Relaxed structures: P42/mnm TiO2(101) on Cmcm InPO4(010)

3 cells of TiO2(101) on 2 of InPO4(010), with [10-1] along [100]; the film is strained by −1.4% and −2.4% in the plane and +1.7% along its normal. The learned potential PET-MAD placed the film on the substrate, for up to three pairs of terminations. DFT then relaxed up to 6 Å on each side of the interface, with the rest of the substrate held and the rest of the film rigid, and the same atoms of each slab alone.

The interface (20 In, 176 O, 20 P and 48 Ti atoms), relaxed in r2SCAN+rVV10:
264
Lattice="5.3292 0 0 0 13.5666 0 0 0 53.76" pbc="T T F"
O 3.401 3.789 6.976
O 3.394 6.385 6.972
O 3.401 10.573 6.976
O 3.394 13.168 6.972
P 2.889 5.087 7.606
P 2.889 11.87 7.606
O 1.306 5.084 7.86
O 1.306 11.868 7.86
In 5.055 3.429 8.513
In 5.054 6.747 8.513
In 5.055 10.212 8.513
In 5.054 13.53 8.513
O 1.202 1.693 8.667
O 3.814 1.696 8.718
O 1.202 8.476 8.667
O 3.814 8.479 8.718
O 3.697 5.09 8.975
O 3.697 11.873 8.975
P 2.501 1.695 9.598
P 2.501 8.478 9.598
O 2.547 0.417 10.398
O 2.547 2.973 10.397
O 2.547 7.201 10.398
O 2.547 9.756 10.397
O 0.037 3.777 10.554
O 0.035 6.397 10.553
O 0.037 10.56 10.554
O 0.035 13.181 10.553
P 0.006 5.087 11.315
P 0.006 11.87 11.315
O 1.273 5.088 12.22
O 4.056 5.088 12.22
O 1.273 11.871 12.22
O 4.056 11.871 12.22
In 2.665 0 12.455
In 2.665 3.392 12.455
In 2.665 6.783 12.455
In 2.665 10.175 12.455
O 1.273 1.696 12.69
O 4.056 1.696 12.69
O 1.273 8.479 12.69
O 4.056 8.479 12.69
P 0 1.696 13.599
P 0 8.479 13.599
O 0 0.405 14.386
O 0 2.986 14.386
O 0 7.189 14.386
O 0 9.77 14.386
O 2.665 3.797 14.497
O 2.665 6.378 14.497
O 2.665 10.58 14.497
O 2.665 13.161 14.497
P 2.665 5.088 15.284
P 2.665 11.871 15.284
O 1.392 5.088 16.193
O 3.937 5.088 16.193
O 1.392 11.871 16.193
O 3.937 11.871 16.193
In 0 0 16.428
In 0 3.392 16.428
In 0 6.783 16.428
In 0 10.175 16.428
O 1.392 1.696 16.663
O 3.937 1.696 16.663
O 1.392 8.479 16.663
O 3.937 8.479 16.663
P 2.665 1.696 17.572
P 2.665 8.479 17.572
O 2.665 0.405 18.358
O 2.665 2.986 18.358
O 2.665 7.189 18.358
O 2.665 9.77 18.358
O 0 3.797 18.469
O 0 6.378 18.469
O 0 10.58 18.469
O 0 13.161 18.469
P 0 5.088 19.256
P 0 11.871 19.256
O 1.273 5.088 20.165
O 4.056 5.088 20.165
O 1.273 11.871 20.165
O 4.056 11.871 20.165
In 2.665 0 20.4
In 2.665 3.392 20.4
In 2.665 6.783 20.4
In 2.665 10.175 20.4
O 1.273 1.696 20.635
O 4.056 1.696 20.635
O 1.273 8.479 20.635
O 4.056 8.479 20.635
P 5.322 8.452 21.542
P 0.005 1.733 21.563
O 5.325 3.102 22.219
O 5.314 7.168 22.325
O 5.261 9.76 22.311
O 2.75 3.86 22.44
O 2.686 6.432 22.418
O 2.939 13.146 22.392
O 0.056 0.541 22.49
O 2.598 10.629 22.54
P 2.806 5.161 23.215
P 2.963 11.934 23.28
O 4.129 5.218 24.05
In 0.722 10.248 24.141
O 4.314 11.733 24.055
O 1.591 1.888 24.228
In 0.235 3.556 24.219
O 1.579 5.128 24.199
O 1.551 8.34 24.276
O 1.737 12.109 24.28
In 0.11 6.851 24.428
In 0.208 0.035 24.598
O 3.514 0.476 24.89
P 2.832 1.78 25.199
O 3.904 2.865 25.183
O 3.842 8.031 25.152
P 2.419 8.306 25.73
O 2.032 9.926 25.87
O 1.568 6.951 26.138
O 2.106 1.934 26.519
O 0.265 13.474 26.793
O 0.384 4.461 26.983
O 3.071 4.435 27.2
O 2.865 8.47 27.314
O 2.879 13.087 27.334
O 0.133 9.232 27.366
Ti 1.698 5.502 27.705
Ti 1.624 0.773 27.924
Ti 1.651 10.013 27.934
Ti 4.365 3.423 27.962
Ti 4.361 12.39 27.997
Ti 4.442 7.921 28.21
O 3.446 10.845 28.635
O 0.781 11.519 28.635
O 3.353 1.915 28.69
O 0.617 2.297 28.683
O 0.62 6.892 28.707
O 3.324 6.442 28.755
O 4.524 4.182 29.612
O 1.815 4.647 29.585
O 4.547 13.245 29.589
O 1.86 0.15 29.739
O 1.841 9.175 29.653
O 4.515 8.654 29.843
Ti 3.411 1.133 30.377
Ti 0.789 3.238 30.354
Ti 3.333 5.531 30.367
Ti 3.357 10.111 30.426
Ti 0.779 7.693 30.482
Ti 0.748 12.327 30.452
O 4.933 1.915 31.208
O 2.27 2.413 31.193
O 4.925 6.399 31.196
O 2.282 6.9 31.247
O 4.911 10.973 31.185
O 2.248 11.442 31.195
O 0.771 4.168 32.147
O 3.441 0.13 32.167
O 3.438 4.649 32.173
O 0.758 8.687 32.164
O 3.413 9.216 32.186
O 0.762 13.207 32.165
Ti 4.96 1.037 32.949
Ti 2.294 3.299 32.947
Ti 4.96 5.56 32.949
Ti 2.294 7.821 32.947
Ti 4.96 10.082 32.949
Ti 2.294 12.343 32.947
O 1.164 1.92 33.727
O 3.826 2.418 33.726
O 1.164 6.442 33.727
O 3.826 6.94 33.726
O 1.164 10.964 33.727
O 3.826 11.462 33.726
O 4.994 0.154 34.697
O 2.331 4.181 34.699
O 4.994 4.676 34.697
O 2.331 8.703 34.699
O 4.994 9.199 34.697
O 2.331 13.225 34.699
Ti 1.196 1.037 35.476
Ti 3.859 3.299 35.474
Ti 1.196 5.56 35.476
Ti 3.859 7.821 35.474
Ti 1.196 10.082 35.476
Ti 3.859 12.343 35.474
O 2.729 1.92 36.254
O 0.061 2.418 36.253
O 2.729 6.442 36.254
O 0.061 6.94 36.253
O 2.729 10.964 36.254
O 0.061 11.462 36.253
O 1.229 0.154 37.224
O 3.895 4.181 37.226
O 1.229 4.676 37.224
O 3.895 8.703 37.226
O 1.229 9.199 37.224
O 3.895 13.225 37.226
Ti 2.76 1.037 38.003
Ti 0.094 3.299 38.001
Ti 2.76 5.56 38.003
Ti 0.094 7.821 38.001
Ti 2.76 10.082 38.003
Ti 0.094 12.343 38.001
O 4.293 1.92 38.781
O 1.625 2.418 38.78
O 4.293 6.442 38.781
O 1.625 6.94 38.78
O 4.293 10.964 38.781
O 1.625 11.462 38.78
O 2.793 0.154 39.751
O 0.131 4.181 39.753
O 2.793 4.676 39.751
O 0.131 8.703 39.753
O 2.793 9.199 39.751
O 0.131 13.225 39.753
Ti 4.325 1.037 40.53
Ti 1.659 3.299 40.528
Ti 4.325 5.56 40.53
Ti 1.659 7.821 40.528
Ti 4.325 10.082 40.53
Ti 1.659 12.343 40.528
O 0.515 1.912 41.311
O 3.181 2.424 41.316
O 0.515 6.434 41.311
O 3.181 6.947 41.316
O 0.515 10.957 41.311
O 3.181 11.469 41.316
O 4.335 0.146 42.276
O 1.669 4.186 42.277
O 4.335 4.669 42.276
O 1.669 8.709 42.277
O 4.335 9.191 42.276
O 1.669 13.231 42.277
Ti 0.513 0.937 43.089
Ti 3.178 3.394 43.084
Ti 0.513 5.459 43.089
Ti 3.178 7.916 43.084
Ti 0.513 9.982 43.089
Ti 3.178 12.438 43.084
O 2.073 1.937 43.777
O 4.739 2.398 43.777
O 2.073 6.459 43.777
O 4.739 6.921 43.777
O 2.073 10.981 43.777
O 4.739 11.443 43.777
O 0.578 0.16 44.822
O 3.244 4.172 44.825
O 0.578 4.682 44.822
O 3.244 8.694 44.825
O 0.578 9.205 44.822
O 3.244 13.216 44.825
Ti 2.188 1.251 45.468
Ti 4.85 3.079 45.469
Ti 2.188 5.773 45.468
Ti 4.85 7.601 45.469
Ti 2.188 10.296 45.468
Ti 4.85 12.124 45.469
O 3.645 1.943 46.303
O 0.979 2.39 46.299
O 3.645 6.465 46.303
O 0.979 6.912 46.299
O 3.645 10.987 46.303
O 0.979 11.434 46.299

The strained slab of P42/mnm TiO2(101) alone (96 O and 48 Ti atoms), relaxed in r2SCAN+rVV10:
144
Lattice="5.3292 0 0 0 13.5666 0 0 0 33.6" pbc="T T F"
O 3.326 3.705 7.242
O 0.662 4.147 7.242
O 3.325 8.225 7.241
O 0.661 8.673 7.243
O 3.325 12.746 7.241
O 0.66 13.196 7.242
Ti 2.131 0.325 8.058
Ti 4.791 3.004 8.057
Ti 2.127 4.849 8.058
Ti 4.794 7.527 8.058
Ti 2.131 9.37 8.057
Ti 4.795 12.05 8.057
O 3.742 1.407 8.72
O 1.077 1.923 8.723
O 3.742 5.931 8.723
O 1.077 6.446 8.72
O 3.742 10.452 8.722
O 1.076 10.968 8.721
O 4.9 3.687 9.758
O 2.235 4.166 9.759
O 4.902 8.211 9.759
O 2.237 8.686 9.758
O 4.902 12.733 9.758
O 2.238 13.208 9.759
Ti 3.807 0.623 10.456
Ti 1.141 2.707 10.452
Ti 3.807 5.145 10.455
Ti 1.141 7.23 10.455
Ti 3.807 9.668 10.455
Ti 1.141 11.752 10.453
O 5.31 1.425 11.266
O 2.646 1.907 11.264
O 5.31 5.947 11.265
O 2.645 6.429 11.265
O 5.31 10.47 11.266
O 2.645 10.95 11.266
O 1.139 3.673 12.222
O 3.803 4.181 12.222
O 1.138 8.195 12.221
O 3.803 8.703 12.222
O 1.138 12.717 12.222
O 3.803 13.225 12.221
Ti 5.328 0.534 13.01
Ti 2.662 2.795 13.008
Ti 5.328 5.056 13.01
Ti 2.662 7.317 13.008
Ti 5.328 9.579 13.01
Ti 2.662 11.84 13.008
O 1.532 1.417 13.788
O 4.193 1.915 13.787
O 1.532 5.939 13.788
O 4.193 6.437 13.787
O 1.532 10.461 13.788
O 4.193 10.959 13.787
O 2.698 3.678 14.76
O 0.032 4.173 14.758
O 2.698 8.2 14.76
O 0.032 8.695 14.758
O 2.698 12.722 14.76
O 0.032 13.217 14.758
Ti 1.564 0.534 15.537
Ti 4.227 2.795 15.535
Ti 1.564 5.056 15.537
Ti 4.227 7.317 15.535
Ti 1.564 9.579 15.537
Ti 4.227 11.84 15.535
O 3.097 1.417 16.315
O 0.429 1.915 16.314
O 3.097 5.939 16.315
O 0.429 6.437 16.314
O 3.097 10.461 16.315
O 0.429 10.959 16.314
O 4.263 3.678 17.287
O 1.597 4.173 17.285
O 4.263 8.2 17.287
O 1.597 8.695 17.285
O 4.263 12.722 17.287
O 1.597 13.217 17.285
Ti 3.128 0.534 18.064
Ti 0.462 2.795 18.062
Ti 3.128 5.056 18.064
Ti 0.462 7.317 18.062
Ti 3.128 9.579 18.064
Ti 0.462 11.84 18.062
O 4.661 1.417 18.842
O 1.993 1.915 18.841
O 4.661 5.939 18.842
O 1.993 6.437 18.841
O 4.661 10.461 18.842
O 1.993 10.959 18.841
O 0.498 3.678 19.814
O 3.161 4.173 19.812
O 0.498 8.2 19.814
O 3.161 8.695 19.812
O 0.498 12.722 19.814
O 3.161 13.217 19.812
Ti 4.693 0.534 20.591
Ti 2.026 2.795 20.589
Ti 4.693 5.056 20.591
Ti 2.026 7.317 20.589
Ti 4.693 9.579 20.591
Ti 2.026 11.84 20.589
O 0.883 1.409 21.372
O 3.549 1.921 21.377
O 0.883 5.931 21.372
O 3.549 6.443 21.377
O 0.883 10.453 21.372
O 3.549 10.966 21.377
O 2.036 3.683 22.338
O 4.702 4.165 22.337
O 2.036 8.205 22.338
O 4.702 8.688 22.337
O 2.036 12.728 22.338
O 4.702 13.21 22.337
Ti 3.546 2.89 23.145
Ti 3.546 7.412 23.145
Ti 3.546 11.935 23.145
Ti 0.88 0.434 23.151
Ti 0.88 4.956 23.151
Ti 0.88 9.478 23.151
O 2.441 1.433 23.838
O 5.106 1.895 23.838
O 2.441 5.955 23.838
O 5.106 6.417 23.838
O 2.441 10.478 23.838
O 5.106 10.94 23.838
O 3.612 3.669 24.886
O 0.946 4.179 24.883
O 3.612 8.191 24.886
O 0.946 8.701 24.883
O 3.612 12.713 24.886
O 0.946 13.223 24.883
Ti 2.556 0.748 25.529
Ti 5.217 2.576 25.53
Ti 2.556 5.27 25.529
Ti 5.217 7.098 25.53
Ti 2.556 9.792 25.529
Ti 5.217 11.62 25.53
O 4.012 1.44 26.364
O 1.347 1.887 26.36
O 4.012 5.962 26.364
O 1.347 6.409 26.36
O 4.012 10.484 26.364
O 1.347 10.931 26.36
